Relaxed structures from a DFT study of an N dangling bond (backed by two Si) near the interface of nitrided SiO2 on Si(001)

They can include metastable forms and reference structures, such as a clean host or a free molecule. Learned potentials proposed many of the starting structures, and made any amorphous part.

A reaction's end (H6N9O79Si169, charge +1), relaxed in r2SCAN:
263
Lattice="12.1738 0 0 0 12.1738 0 0.1774 0.0424 29.7856" pbc="T T T"
O 0.751 5.753 0.121
O 4.845 9.866 0.178
O 7.222 2.584 0.269
Si 1.579 0.264 0.365
Si 10.659 11.715 0.366
Si 4.037 5.378 0.534
Si 8.767 3.051 0.551
O 1.296 3.393 0.627
Si 10.786 7.87 0.59
Si 5.786 1.93 0.662
Si 8.511 6.975 0.709
Si 3.385 9.268 0.728
Si 6.315 10.357 0.705
Si 0.085 6.325 1.553
Si 9.793 1.273 1.746
Si 1.405 2.196 1.739
Si 10.947 9.863 1.812
Si 4.856 3.67 1.9
Si 8.615 4.958 1.888
Si 3.756 7.28 1.863
Si 7.382 8.624 1.893
Si 6.115 0.072 2.024
Si 2.406 10.932 1.969
Si 11.649 1.844 3.107
Si 10.567 5.436 3.088
Si 1.841 6.748 3.12
Si 8.043 0.625 3.238
Si 3.078 2.961 3.24
Si 6.741 4.324 3.197
Si 5.554 7.929 3.226
Si 9.177 9.286 3.254
Si 0.59 10.3 3.256
Si 4.235 11.638 3.299
Si 9.859 7.32 4.447
Si 0.035 0.027 4.536
Si 7.379 2.483 4.544
Si 11.059 3.651 4.527
Si 2.432 4.877 4.48
Si 6.154 6.113 4.591
Si 1.253 8.5 4.586
Si 4.901 9.761 4.568
Si 3.704 1.248 4.687
Si 8.582 11.026 4.67
Si 9.212 3.083 5.896
Si 0.667 4.279 5.914
Si 4.272 5.492 5.873
Si 8.028 6.723 5.87
Si 11.603 7.917 5.92
Si 3.087 9.133 5.926
Si 6.723 10.38 5.943
Si 1.84 0.62 5.954
Si 5.575 1.862 5.953
Si 10.433 11.614 5.968
Si 6.141 0.025 7.31
Si 9.805 1.27 7.291
Si 1.265 2.47 7.293
Si 4.919 3.697 7.275
Si 8.602 4.911 7.266
Si 0.048 6.101 7.28
Si 3.694 7.302 7.275
Si 7.376 8.534 7.257
Si 11.023 9.751 7.29
Si 2.475 10.957 7.286
Si 7.985 0.63 8.64
Si 3.096 3.075 8.645
Si 6.753 4.316 8.623
Si 1.872 6.71 8.649
Si 5.538 7.915 8.618
Si 9.184 9.152 8.638
Si 4.301 11.582 8.642
Si 11.621 1.871 8.658
Si 10.41 5.517 8.65
Si 0.672 10.339 8.659
Si 0.063 0.015 9.98
Si 3.686 1.236 9.988
Si 7.368 2.471 9.963
Si 11.031 3.707 10.007
Si 2.507 4.905 10.026
Si 6.152 6.126 10.022
Si 9.789 7.337 10.022
Si 1.263 8.517 10.037
Si 4.903 9.737 9.987
Si 8.579 10.971 10
Si 5.53 1.857 11.297
Si 9.193 3.098 11.322
Si 6.732 10.348 11.331
Si 10.425 11.573 11.335
Si 1.872 0.609 11.363
Si 0.683 4.291 11.381
Si 4.327 5.546 11.404
Si 7.973 6.725 11.399
Si 11.602 7.936 11.406
Si 3.088 9.131 11.392
Si 9.84 1.264 12.62
Si 6.083 12.187 12.633
Si 1.312 2.448 12.713
Si 4.987 3.68 12.677
Si 8.588 4.877 12.743
Si 7.341 8.557 12.746
Si 2.425 10.946 12.748
Si 12.219 6.098 12.756
Si 3.712 7.363 12.827
Si 10.999 9.782 12.761
Si 7.961 0.665 13.851
Si 11.649 1.821 14.04
Si 3.19 3.061 14.015
Si 4.271 11.564 14.038
Si 6.771 4.255 14.109
Si 10.416 5.424 14.124
Si 1.829 6.74 14.146
Si 9.16 9.189 14.098
Si 5.567 7.984 14.197
Si 0.614 10.362 14.194
Si 8.528 11.138 15.306
Si 3.757 1.235 15.38
Si 7.41 2.365 15.357
Si 2.526 4.847 15.365
Si 9.788 7.296 15.374
Si 12.188 0.057 15.53
Si 11.044 3.575 15.489
Si 6.162 6.05 15.493
Si 1.184 8.53 15.598
Si 4.96 9.889 15.553
Si 5.756 1.29 16.624
Si 1.867 0.926 16.739
Si 9.366 2.418 16.669
Si 0.882 3.876 16.705
Si 4.171 5.825 16.727
Si 7.927 6.978 16.719
Si 6.618 11.231 16.695
Si 10.115 12.184 16.694
Si 3.189 8.897 16.809
Si 11.38 8.078 16.882
H 10.793 9.446 16.944
O 3.712 7.364 17.035
O 7.24 8.49 17.015
O 1.392 2.414 17.281
H 5.583 1.853 17.99
O 0.729 4.903 17.961
O 2.333 12.16 18.006
O 9.019 3.22 18.105
O 4.233 5.169 18.225
N 9.962 11.35 18.247
O 0.417 10.485 18.386
N 7.183 10.806 18.358
Si 7.04 9.102 18.521
N 3.011 9.495 18.453
Si 1.958 10.806 18.819
Si 8.41 6.688 19.012
O 5.57 8.73 19.046
Si 8.472 11.667 19.099
Si 11.195 7.468 19.233
Si 11.199 10.586 19.208
O 8.192 1.095 19.294
O 8.14 8.282 19.409
Si 8.377 2.697 19.502
Si 0.843 5.227 19.539
O 7.144 5.845 19.546
Si 4.07 8.74 19.617
Si 3.807 5.594 19.738
N 9.95 6.206 19.663
O 0.428 6.794 19.734
O 6.903 3.288 19.884
O 3.704 7.196 19.955
N 10.967 9.022 20.049
O 2.341 4.979 20.085
O 11.883 4.338 20.284
O 1.966 11.049 20.418
O 11.338 11.705 20.4
Si 6.542 4.733 20.538
O 8.757 11.152 20.618
Si 10.366 4.798 20.684
O 4.946 4.929 20.686
N 9.392 3.298 20.792
O 4.038 9.62 20.988
Si 10.083 11.674 21.427
Si 2.905 10.577 21.643
Si 10.726 9.011 21.779
O 7.334 4.988 21.937
O 9.817 0.893 22.11
O 10.491 5.346 22.23
O 9.414 8.183 22.237
Si 9.308 2.404 22.302
O 3.463 11.933 22.327
O 10.477 10.49 22.433
O 12.021 8.454 22.587
O 2.142 9.72 22.77
O 7.84 2.25 23.03
O 5.838 0.518 23.075
O 10.368 3.019 23.343
Si 7.043 5.634 23.383
Si 10.996 4.494 23.512
O 5.45 5.493 23.496
O 7.413 7.206 23.543
Si 4.302 0.341 23.555
O 0.43 4.425 23.593
Si 0.935 9.081 23.607
Si 8.727 8.152 23.71
Si 6.982 1.239 23.971
O 2.894 5.231 24.032
O 3.85 1.8 24.138
O 8.37 9.638 24.298
O 7.806 4.777 24.532
O 7.913 0.077 24.559
O 1.443 7.88 24.565
O 0.35 10.216 24.595
Si 1.559 4.63 24.718
Si 4.369 5.415 24.659
H 9.641 7.526 24.66
O 4.176 11.465 24.794
O 10.396 5.064 24.899
Si 8.729 10.991 25.113
O 10.282 11.439 25.084
O 6.18 1.947 25.241
Si 4.622 2.453 25.434
O 1.863 3.278 25.549
O 4.649 4.072 25.533
O 4.515 6.782 25.517
Si 9.001 4.658 25.619
Si 11.655 10.906 25.744
O 1.058 5.64 25.859
Si 0.894 7.22 25.936
O 5.366 9.392 25.891
Si 4.357 10.644 26.144
O 9.098 3.158 26.233
O 11.505 7.499 26.201
Si 5.266 7.856 26.462
O 0.357 12.053 26.469
O 2.975 10.014 26.715
O 8.338 10.777 26.688
O 8.734 5.659 26.84
O 6.748 7.37 26.798
N 3.753 1.99 26.883
O 11.22 9.928 26.957
Si 2.272 2.907 27.07
O 1.71 7.767 27.209
O 9.214 8.21 27.266
Si 10.814 8.421 27.325
O 4.907 11.682 27.331
O 10.759 1.42 27.488
Si 8.157 7.008 27.478
Si 9.409 2.293 27.565
H 7.25 1.401 27.668
O 1.124 2.013 27.741
Si 2.861 8.736 27.725
Si 12.231 0.82 27.755
N 8.207 1.095 27.798
O 4.306 7.98 27.767
O 2.352 4.218 28.042
Si 8.445 11.619 28.048
Si 4.184 0.83 28.062
H 6.237 11.081 28.29
O 9.556 3.311 28.828
O 11.362 8.08 28.792
O 7.053 10.949 28.859
O 2.914 0.377 28.954
O 5.33 1.448 29.02
O 7.937 6.779 29.049
O 9.686 11.294 29.018
H 5.123 5.617 29.159
O 2.548 9.191 29.229
N 12.341 0.07 29.331
Si 2.096 4.685 29.595

A reaction's end (H6N9O79Si169, charge +1), relaxed in r2SCAN:
263
Lattice="12.1738 0 0 0 12.1738 0 0.1774 0.0424 29.7856" pbc="T T T"
O 0.726 5.761 0.15
O 4.826 9.87 0.159
O 7.194 2.515 0.283
Si 10.639 11.745 0.341
Si 1.555 0.287 0.384
Si 8.73 3.032 0.567
O 1.289 3.391 0.626
Si 4.022 5.391 0.562
Si 10.761 7.873 0.605
Si 6.323 10.387 0.604
Si 5.739 1.908 0.727
Si 8.48 6.999 0.729
Si 3.389 9.28 0.727
Si 0.056 6.334 1.581
Si 9.767 1.268 1.763
Si 1.388 2.21 1.76
Si 10.914 9.883 1.794
Si 4.835 3.682 1.927
Si 8.583 4.962 1.879
Si 3.739 7.297 1.883
Si 7.326 8.655 1.882
Si 6.075 0.028 2.038
Si 2.384 10.933 1.968
Si 11.624 1.851 3.117
Si 10.534 5.431 3.092
Si 1.823 6.758 3.135
Si 8.003 0.619 3.241
Si 6.725 4.328 3.214
Si 5.543 7.928 3.24
Si 9.141 9.288 3.236
Si 0.561 10.305 3.246
Si 3.057 2.971 3.263
Si 4.203 11.636 3.315
Si 9.834 7.329 4.44
Si 12.19 0.029 4.537
Si 11.035 3.654 4.537
Si 2.412 4.887 4.496
Si 7.36 2.479 4.551
Si 6.134 6.118 4.604
Si 1.229 8.512 4.589
Si 4.877 9.758 4.577
Si 3.68 1.248 4.7
Si 8.564 11.023 4.667
Si 9.19 3.083 5.904
Si 0.645 4.283 5.922
Si 4.256 5.493 5.885
Si 8.012 6.728 5.873
Si 11.58 7.919 5.918
Si 3.065 9.135 5.933
Si 6.705 10.382 5.944
Si 1.817 0.623 5.963
Si 5.555 1.864 5.96
Si 10.413 11.614 5.967
Si 6.128 0.026 7.313
Si 9.79 1.27 7.294
Si 1.245 2.474 7.299
Si 4.902 3.697 7.282
Si 8.587 4.915 7.269
Si 12.204 6.108 7.283
Si 3.676 7.305 7.281
Si 7.361 8.538 7.26
Si 11.006 9.754 7.29
Si 2.458 10.96 7.292
Si 7.971 0.632 8.643
Si 3.08 3.075 8.649
Si 6.739 4.319 8.627
Si 5.524 7.918 8.62
Si 9.17 9.155 8.64
Si 4.288 11.584 8.644
Si 11.605 1.873 8.663
Si 10.395 5.52 8.654
Si 1.856 6.712 8.653
Si 0.656 10.34 8.661
Si 12.225 0.017 9.982
Si 3.675 1.238 9.99
Si 7.358 2.474 9.965
Si 11.02 3.71 10.009
Si 2.495 4.907 10.027
Si 6.14 6.129 10.023
Si 9.778 7.341 10.023
Si 1.252 8.52 10.039
Si 4.893 9.74 9.989
Si 8.568 10.975 10.002
Si 5.521 1.859 11.298
Si 9.183 3.099 11.324
Si 6.723 10.351 11.332
Si 10.415 11.575 11.337
Si 1.863 0.61 11.364
Si 0.674 4.292 11.382
Si 4.317 5.548 11.405
Si 7.963 6.727 11.399
Si 11.592 7.938 11.407
Si 3.079 9.133 11.393
Si 9.834 1.267 12.622
Si 6.076 12.19 12.633
Si 1.307 2.45 12.713
Si 4.981 3.683 12.677
Si 8.582 4.88 12.744
Si 7.335 8.56 12.745
Si 2.42 10.948 12.748
Si 12.214 6.101 12.755
Si 3.706 7.365 12.827
Si 10.994 9.786 12.762
Si 7.955 0.667 13.851
Si 11.647 1.822 14.04
Si 3.186 3.062 14.015
Si 4.266 11.566 14.039
Si 6.766 4.257 14.108
Si 10.414 5.424 14.121
Si 1.825 6.74 14.145
Si 9.156 9.191 14.097
Si 5.564 7.986 14.196
Si 0.611 10.364 14.194
Si 8.526 11.14 15.305
Si 3.757 1.238 15.381
Si 7.407 2.368 15.357
Si 2.526 4.85 15.364
Si 9.792 7.297 15.369
Si 12.192 0.06 15.53
Si 11.046 3.578 15.486
Si 6.163 6.054 15.492
Si 1.186 8.533 15.595
Si 4.96 9.892 15.552
Si 5.755 1.292 16.626
Si 1.869 0.93 16.741
Si 9.369 2.417 16.658
Si 0.884 3.877 16.704
Si 4.173 5.828 16.724
Si 7.934 6.979 16.712
Si 6.618 11.234 16.695
Si 10.116 12.185 16.686
Si 3.191 8.898 16.805
Si 11.383 8.079 16.877
O 3.71 7.365 17.042
O 7.256 8.495 17.011
H 10.795 9.446 16.952
O 1.392 2.417 17.286
H 5.583 1.851 17.994
O 0.734 4.905 17.962
O 2.342 12.169 18.013
O 9.026 3.22 18.098
O 4.243 5.172 18.224
N 9.969 11.351 18.243
O 0.431 10.491 18.379
N 7.188 10.808 18.36
Si 7.052 9.103 18.515
N 3.02 9.499 18.452
Si 1.969 10.81 18.816
Si 8.424 6.691 19.004
O 5.583 8.723 19.038
Si 8.481 11.664 19.095
Si 11.21 7.473 19.227
Si 11.211 10.589 19.197
O 8.206 1.093 19.305
O 8.152 8.284 19.407
Si 8.389 2.697 19.491
Si 0.857 5.231 19.537
O 7.158 5.846 19.541
Si 4.083 8.741 19.607
Si 3.819 5.598 19.735
N 9.963 6.21 19.666
O 0.44 6.798 19.735
O 6.916 3.285 19.883
O 3.717 7.2 19.96
N 10.99 9.027 20.046
O 2.353 4.983 20.087
O 11.9 4.344 20.29
O 1.975 11.046 20.421
O 11.349 11.711 20.39
Si 6.554 4.734 20.527
O 8.766 11.146 20.616
Si 10.384 4.809 20.682
O 4.959 4.929 20.682
N 9.412 3.302 20.78
O 4.063 9.629 20.977
Si 10.098 11.667 21.416
Si 2.927 10.577 21.634
Si 10.768 9.018 21.777
O 7.353 4.975 21.926
O 9.815 0.885 22.103
O 10.508 5.338 22.237
O 9.466 8.177 22.237
Si 9.348 2.408 22.274
O 3.495 11.947 22.303
O 10.5 10.495 22.43
O 12.068 8.477 22.586
O 2.19 9.727 22.782
O 7.861 2.247 23.015
O 5.869 0.488 23.085
O 10.394 3.005 23.333
Si 7.069 5.647 23.361
Si 11.02 4.481 23.514
O 5.472 5.53 23.47
O 7.451 7.21 23.515
Si 4.325 0.284 23.562
O 0.456 4.402 23.594
Si 0.978 9.09 23.618
Si 8.774 8.136 23.705
Si 7.082 1.148 23.882
O 2.938 5.213 24.029
O 3.959 1.767 24.165
O 8.413 9.616 24.305
O 7.994 0.048 24.543
O 7.815 4.782 24.516
Si 4.412 5.424 24.646
O 1.465 7.874 24.569
O 0.413 10.23 24.608
Si 1.592 4.629 24.708
H 9.676 7.492 24.652
O 4.177 11.393 24.758
O 10.413 5.031 24.906
Si 8.787 10.944 25.149
O 10.331 11.399 25.092
O 6.252 1.831 25.335
Si 4.554 2.461 25.5
O 1.95 3.289 25.544
O 4.763 4.05 25.478
O 4.54 6.763 25.534
Si 9.003 4.661 25.616
O 1.077 5.629 25.843
Si 11.706 10.89 25.77
Si 0.91 7.21 25.939
O 5.364 9.387 25.905
H 6.821 1.666 26.142
O 9.031 3.15 26.213
O 11.518 7.47 26.2
Si 4.35 10.637 26.166
Si 5.278 7.858 26.482
O 0.371 12.062 26.492
O 2.97 9.985 26.717
O 8.359 10.787 26.694
O 8.745 5.664 26.832
O 6.763 7.365 26.788
N 3.747 2.042 26.943
O 11.292 9.891 26.966
Si 2.249 2.948 27.105
O 1.721 7.738 27.218
O 9.232 8.213 27.233
Si 10.834 8.397 27.33
O 4.826 11.756 27.258
O 10.731 1.448 27.405
Si 9.355 2.266 27.543
Si 8.173 7.019 27.476
N 8.082 1.095 27.712
O 1.075 2.061 27.714
Si 2.865 8.716 27.741
Si 12.196 0.849 27.754
O 4.308 7.957 27.777
Si 4.168 0.822 28.097
O 2.322 4.262 28.057
Si 8.37 11.589 28.097
H 7.338 1.468 28.299
O 9.482 3.262 28.82
O 11.347 8.033 28.8
O 9.775 11.406 28.901
O 2.871 0.408 28.957
O 7.955 6.79 29.042
O 7.212 10.93 29.003
O 5.291 1.464 29.062
H 5.101 5.618 29.178
O 2.536 9.17 29.238
N 12.324 0.133 29.34
Si 2.079 4.707 29.626

A reaction's end (H6N9O79Si169, charge +1), relaxed in r2SCAN:
263
Lattice="12.1738 0 0 0 12.1738 0 0.1774 0.0424 29.7856" pbc="T T T"
O 0.759 5.747 0.126
O 4.881 9.828 0.18
Si 10.716 11.695 0.298
Si 1.591 0.315 0.379
O 7.197 2.708 0.363
Si 8.78 3.059 0.5
Si 4.042 5.37 0.533
Si 5.817 1.905 0.598
O 1.316 3.384 0.624
Si 10.766 7.906 0.586
Si 6.389 10.357 0.555
Si 8.49 6.994 0.72
Si 3.414 9.283 0.676
Si 0.088 6.35 1.529
Si 9.788 1.253 1.708
Si 1.391 2.23 1.78
Si 10.962 9.884 1.846
Si 4.862 3.65 1.897
Si 8.625 4.961 1.898
Si 3.76 7.287 1.861
Si 7.358 8.646 1.916
Si 6.129 0.035 1.983
Si 2.427 10.941 1.961
Si 11.617 1.853 3.096
Si 10.568 5.459 3.081
Si 1.842 6.766 3.108
Si 8.039 0.62 3.194
Si 3.091 2.977 3.25
Si 6.744 4.32 3.182
Si 5.556 7.925 3.228
Si 9.171 9.295 3.25
Si 0.615 10.316 3.254
Si 4.26 11.646 3.271
Si 0.042 0.047 4.54
Si 7.383 2.48 4.538
Si 11.056 3.668 4.528
Si 2.438 4.9 4.491
Si 9.866 7.33 4.46
Si 6.154 6.106 4.596
Si 1.268 8.506 4.595
Si 4.91 9.765 4.572
Si 3.708 1.25 4.685
Si 8.583 11.04 4.67
Si 5.583 1.858 5.946
Si 9.214 3.088 5.889
Si 0.67 4.284 5.91
Si 4.28 5.497 5.88
Si 8.028 6.725 5.867
Si 11.611 7.929 5.923
Si 3.097 9.143 5.929
Si 6.73 10.389 5.942
Si 1.848 0.628 5.955
Si 10.437 11.62 5.962
Si 6.146 0.029 7.319
Si 9.813 1.279 7.295
Si 1.273 2.479 7.3
Si 4.922 3.694 7.279
Si 8.605 4.913 7.271
Si 0.058 6.109 7.286
Si 3.704 7.309 7.286
Si 7.383 8.537 7.262
Si 11.027 9.76 7.298
Si 2.48 10.964 7.295
Si 7.993 0.635 8.642
Si 6.758 4.317 8.624
Si 10.416 5.523 8.649
Si 5.547 7.921 8.623
Si 9.191 9.154 8.641
Si 4.307 11.586 8.648
Si 11.63 1.876 8.66
Si 3.103 3.08 8.65
Si 1.88 6.714 8.654
Si 0.678 10.345 8.664
Si 0.071 0.02 9.988
Si 3.693 1.24 9.995
Si 7.375 2.473 9.97
Si 11.039 3.711 10.011
Si 2.518 4.91 10.033
Si 6.16 6.127 10.026
Si 9.797 7.34 10.027
Si 1.27 8.522 10.043
Si 4.91 9.741 9.995
Si 8.585 10.975 10.003
Si 5.537 1.862 11.303
Si 9.202 3.102 11.325
Si 6.739 10.35 11.335
Si 10.432 11.574 11.339
Si 1.882 0.612 11.368
Si 0.693 4.295 11.385
Si 4.336 5.549 11.411
Si 7.982 6.726 11.401
Si 11.61 7.938 11.411
Si 3.095 9.132 11.399
Si 9.85 1.266 12.624
Si 6.089 12.189 12.636
Si 1.32 2.45 12.717
Si 4.995 3.682 12.686
Si 8.598 4.879 12.747
Si 7.351 8.56 12.748
Si 12.229 6.101 12.759
Si 3.723 7.365 12.834
Si 11.007 9.784 12.767
Si 2.434 10.948 12.753
Si 7.968 0.666 13.85
Si 11.662 1.82 14.046
Si 3.198 3.057 14.025
Si 4.279 11.565 14.045
Si 6.782 4.261 14.116
Si 10.428 5.425 14.128
Si 9.168 9.187 14.105
Si 1.84 6.74 14.153
Si 5.579 7.986 14.205
Si 0.623 10.363 14.199
Si 8.537 11.14 15.306
Si 3.764 1.231 15.394
Si 7.419 2.365 15.353
Si 2.535 4.845 15.368
Si 9.802 7.294 15.379
Si 12.199 0.056 15.537
Si 11.056 3.574 15.489
Si 6.183 6.058 15.5
Si 1.19 8.53 15.6
Si 4.975 9.893 15.558
Si 5.768 1.298 16.629
Si 9.375 2.422 16.668
Si 0.894 3.874 16.719
Si 4.185 5.823 16.732
Si 7.947 6.984 16.74
Si 6.63 11.24 16.704
Si 10.124 12.183 16.697
Si 1.875 0.916 16.762
Si 3.198 8.898 16.812
Si 11.39 8.08 16.891
H 10.8 9.448 16.921
O 3.72 7.362 17.01
O 7.276 8.506 17.011
O 1.4 2.409 17.285
H 5.596 1.87 17.99
O 0.739 4.901 17.967
O 2.33 12.154 18.032
O 9.016 3.242 18.081
O 4.246 5.168 18.223
N 9.972 11.346 18.238
N 3.023 9.49 18.447
O 0.425 10.466 18.369
N 7.198 10.82 18.358
Si 7.058 9.115 18.52
Si 1.957 10.786 18.836
Si 8.425 6.703 19.042
O 5.581 8.733 19.01
Si 8.489 11.687 19.102
Si 11.211 10.578 19.207
O 8.21 1.117 19.262
Si 11.208 7.479 19.251
O 8.153 8.301 19.415
Si 8.39 2.723 19.493
Si 0.858 5.238 19.548
O 7.156 5.864 19.562
Si 4.091 8.743 19.614
Si 3.827 5.594 19.744
N 9.968 6.222 19.676
O 0.452 6.809 19.72
O 6.918 3.312 19.877
O 3.727 7.198 19.939
O 2.358 4.984 20.081
N 10.975 9.025 20.055
O 11.9 4.363 20.298
O 1.954 10.983 20.436
O 11.365 11.709 20.374
Si 6.563 4.747 20.564
O 8.782 11.181 20.616
Si 10.38 4.813 20.707
O 4.962 4.931 20.687
N 9.413 3.32 20.765
O 4.072 9.625 20.974
Si 10.123 11.692 21.42
Si 2.912 10.531 21.665
Si 10.732 9.02 21.799
O 7.346 5.015 21.957
O 9.901 0.929 22.064
Si 9.309 2.406 22.267
O 10.486 5.351 22.251
O 9.406 8.219 22.252
O 3.431 11.901 22.337
O 10.508 10.51 22.422
O 12.026 8.459 22.598
O 2.193 9.605 22.766
O 7.805 2.204 22.861
O 5.816 0.439 23.087
O 10.308 3.029 23.352
Si 7.049 5.655 23.418
O 5.446 5.55 23.484
Si 4.278 0.296 23.577
O 0.394 4.397 23.601
Si 10.958 4.489 23.55
O 7.447 7.22 23.589
Si 0.938 9.087 23.631
Si 8.74 8.204 23.746
Si 6.979 1.243 23.892
O 2.863 5.253 23.977
O 3.836 1.764 24.139
O 8.391 9.692 24.319
O 7.961 0.14 24.508
O 7.781 4.761 24.549
O 0.401 10.327 24.505
Si 4.336 5.448 24.623
Si 1.554 4.614 24.692
H 9.687 7.585 24.668
O 1.34 7.907 24.661
O 4.108 11.412 24.795
O 10.351 5.034 24.937
O 6.206 2.124 25.038
O 10.316 11.494 25.035
Si 8.752 11.063 25.144
Si 4.648 2.486 25.382
O 1.896 3.271 25.522
O 4.597 4.106 25.491
O 4.46 6.801 25.5
Si 8.955 4.607 25.669
Si 11.672 10.931 25.689
O 1.052 5.599 25.847
O 5.297 9.378 25.922
Si 0.823 7.161 26.001
Si 4.226 10.587 26.157
O 9.022 3.123 26.29
O 11.43 7.344 26.304
H 6.361 0.237 26.514
Si 5.214 7.849 26.478
O 0.356 12.029 26.504
O 2.842 9.848 26.605
O 8.427 10.861 26.706
O 6.687 7.343 26.828
O 11.255 9.835 26.793
H 6.779 0.721 26.888
N 3.829 2.031 26.867
O 8.685 5.655 26.856
Si 2.341 2.917 27.038
O 1.629 7.654 27.308
O 9.161 8.213 27.274
Si 10.76 8.41 27.307
O 10.909 1.657 27.422
O 4.573 11.582 27.39
Si 8.111 7.005 27.486
Si 9.402 2.249 27.635
Si 12.263 0.883 27.726
O 1.252 1.979 27.729
Si 2.792 8.662 27.715
O 4.241 7.918 27.785
Si 4.19 0.837 28.048
O 2.367 4.232 28.028
N 8.387 1.075 28.149
Si 8.503 11.621 28.154
O 9.592 3.404 28.834
O 11.314 8.184 28.805
O 9.914 11.151 28.932
O 5.357 1.442 28.993
O 7.347 10.796 29.003
O 2.953 0.536 29.066
O 7.916 6.787 29.073
H 5.151 5.618 29.18
O 2.542 9.209 29.213
N 0.213 0.137 29.343
Si 2.103 4.678 29.573
